Relaxed structures from a DFT study of perovskite SrTiO3; (001) film at +2% biaxial strain

They can include metastable forms, forms that only their symmetry keeps from distorting, and reference structures, such as a clean host or a free molecule. Many lattices were held, and may come from another functional. Learned potentials proposed many of the starting structures, and made any amorphous part.

A crystal, started in the perovskite structure (SrTiO3), loosely relaxed in PBEsol while clamped as a (001) film:
{"group": "Cmc2_1", "cell": {"a": 7.665, "b": 7.941, "c": 7.941}, "sites": [["O", "4a", 0, 0.2424, 0.2684], ["O", "4a", 0, 0.2542, 0.7161], ["O", "8b", 0.224, 0.2498, 0.9927], ["O", "8b", 0.2483, 0.4954, 0.2452], ["Sr", "4a", 0, 0.0019, 0.5093], ["Sr", "4a", 0, 0.4999, 0.506], ["Ti", "8b", 0.2486, 0.244, 0.7605]]}

A crystal, started in the perovskite structure (SrTiO3), relaxed in PBEsol while clamped as a (001) film:
{"group": "Cm", "cell": {"a": 7.941, "b": 7.663, "c": 5.615, "beta": 135.0}, "sites": [["O", "2a", 0.0381, 0, 0.5216], ["O", "2a", 0.4659, 0, 0.4501], ["O", "4b", 0.2489, 0.2678, 0.9892], ["O", "4b", 0.2551, 0.2681, 0.4954], ["Sr", "2a", 0.0003, 0.5, 0.0148], ["Sr", "2a", 0.0036, 0, 0.0181], ["Ti", "4b", 0.0019, 0.25, 0.5208]]}

A crystal, started in the perovskite structure (SrTiO3), relaxed in r2SCAN+rVV10 while clamped as a (001) film:
{"group": "Cm", "cell": {"a": 7.951, "b": 7.684, "c": 5.622, "beta": 135.0}, "sites": [["O", "2a", 0.0316, 0, 0.5169], ["O", "2a", 0.4724, 0, 0.4586], ["O", "4b", 0.2489, 0.2644, 0.9897], ["O", "4b", 0.2551, 0.2648, 0.4959], ["Sr", "2a", 0.0003, 0.5, 0.0129], ["Sr", "2a", 0.0035, 0, 0.016], ["Ti", "4b", 0.002, 0.25, 0.52]]}
